Relaxed surfaces of GaAlNa2Te4 (I-42m)

Miller indices refer to the conventional cell with roughly a = 8.2 Å, c = 6.8 Å. A slab's termination, or an adsorbate's site, needn't be the most stable one. Unless it was free, the lattice is the bulk crystal's, which may come from another functional.

A (110) slab (6 Al, 6 Ga, 12 Na and 24 Te atoms), relaxed in r2SCAN+rVV10:
48
Lattice="6.8159 0 0 0 11.5674 0 0 0 32.1711" pbc="T T F"
Na 6.814 2.902 8.015
Na 6.814 8.665 8.015
Te 1.515 0 8.202
Te 5.299 5.784 8.198
Ga 3.289 0 10.195
Al 3.534 5.784 10.186
Al 6.733 0 10.321
Te 5.015 1.993 10.328
Te 1.807 3.793 10.322
Ga 0.089 5.784 10.331
Te 1.807 7.775 10.322
Te 5.015 9.575 10.328
Te 1.669 0 12.285
Te 5.14 5.784 12.284
Na 3.406 2.895 13.214
Na 6.814 2.892 13.19
Na 3.406 8.672 13.214
Na 6.814 8.675 13.19
Te 5.099 0 14.066
Te 1.711 5.784 14.065
Al 3.401 0 16.086
Ga 6.801 0 16.086
Te 1.697 2.017 16.086
Te 5.121 3.767 16.086
Al 0.012 5.784 16.086
Ga 3.413 5.784 16.086
Te 5.121 7.801 16.086
Te 1.697 9.551 16.086
Te 5.099 0 18.105
Te 1.711 5.784 18.106
Na 3.406 2.895 18.957
Na 6.814 2.892 18.981
Na 3.406 8.672 18.957
Na 6.814 8.675 18.981
Te 1.669 0 19.886
Te 5.14 5.784 19.887
Al 6.733 0 21.85
Te 5.015 1.993 21.843
Te 1.807 3.793 21.849
Ga 0.089 5.784 21.84
Te 1.807 7.775 21.849
Te 5.015 9.575 21.843
Ga 3.289 0 21.976
Al 3.534 5.784 21.985
Te 1.515 0 23.969
Te 5.299 5.784 23.973
Na 6.814 2.902 24.156
Na 6.814 8.665 24.156

A (110) slab (3 Al, 3 Ga, 6 Na and 12 Te atoms), relaxed in r2SCAN+rVV10 with the first 11 atoms held:
24
Lattice="6.713 0 0 -3.2529 5.8723 0 0 0 31.2994" pbc="T T F"
Te 0.864 1.467 12.322
Na 4.222 1.468 13.194
Na -0.761 4.404 13.194
Te 2.594 4.403 14.065
Ga 0 0 16.086
Te 2.606 0.444 16.086
Te -0.875 2.495 16.086
Al 1.73 2.936 16.086
Te 2.594 4.403 18.106
Na 4.222 1.468 18.977
Na -0.761 4.404 18.977
Te 0.772 1.31 7.932
Na 3.994 1.602 8.028
Na -0.534 4.27 8.028
Al 0.056 0.095 10.244
Ga 1.737 2.949 10.28
Te 4.417 3.492 10.35
Te 0.915 5.556 10.35
Te 0.872 1.48 19.759
Al 0.013 0.022 21.816
Ga 1.737 2.949 21.825
Te 4.333 3.401 21.791
Te 0.875 5.438 21.791
Te 0.875 1.485 23.783

A (100) slab (3 Al, 3 Ga, 6 Na and 12 Te atoms), relaxed in r2SCAN+rVV10:
24
Lattice="6.8159 0 0 0 8.1794 0 0 0 25.8564" pbc="T T F"
Te 1.706 1.527 7.296
Te 5.109 6.653 7.296
Ga 0 0 8.603
Al 3.408 0 8.611
Na 0 4.09 9.049
Na 3.408 4.09 9.085
Te 5.112 1.433 10.073
Te 1.704 6.747 10.073
Te 1.7 2.614 11.546
Te 5.116 5.565 11.546
Na 0 0 12.928
Na 3.408 0 12.928
Al 0 4.09 12.928
Ga 3.408 4.09 12.928
Te 5.116 2.614 14.31
Te 1.7 5.565 14.31
Te 1.704 1.433 15.784
Te 5.112 6.747 15.784
Na 0 4.09 16.807
Na 3.408 4.09 16.771
Al 3.408 0 17.245
Ga 0 0 17.254
Te 5.109 1.527 18.56
Te 1.706 6.653 18.56

A (301) slab (5 Al, 5 Ga, 10 Na and 20 Te atoms), relaxed in r2SCAN+rVV10 with the first 14 atoms held:
40
Lattice="8.1794 0 0 -4.0897 11.0114 0 0 0 27.5984" pbc="T T F"
Na 0 4.557 11.9
Al 4.09 4.557 11.9
Te 1.428 10.29 12.473
Te 2.661 6.668 12.594
Na 0 1.393 13.166
Ga 4.09 1.393 13.166
Te -1.428 7.129 13.737
Te 5.518 3.507 13.859
Al 0 9.24 14.431
Na 4.09 9.24 14.431
Te 1.428 3.962 15.004
Te 2.661 0.34 15.126
Ga 0 6.076 15.697
Na 4.09 6.076 15.697
Te 1.55 0.808 7.401
Na 3.816 3.567 8.364
Ga 0.464 2.855 8.531
Te 1.209 5.199 8.519
Te 2.532 8.723 8.569
Al 4.042 10.75 9.237
Na -0.095 10.995 9.575
Te 6.688 1.876 9.922
Te 5.521 5.602 9.941
Ga 3.971 7.665 10.51
Na 0.097 7.628 10.648
Te -2.687 9.739 11.203
Te 2.61 2.456 11.258
Te 1.479 8.179 16.347
Te 6.753 0.909 16.378
Na 3.962 3.01 16.956
Al 0.1 2.968 17.081
Te -1.454 5.031 17.64
Te -2.635 8.751 17.635
Na 0.061 10.647 18.044
Ga 4.104 10.897 18.347
Al 3.513 7.811 18.928
Te 1.515 1.904 19.033
Te 2.88 5.43 19.048
Na 0.234 6.999 19.266
Te 2.482 9.816 20.172
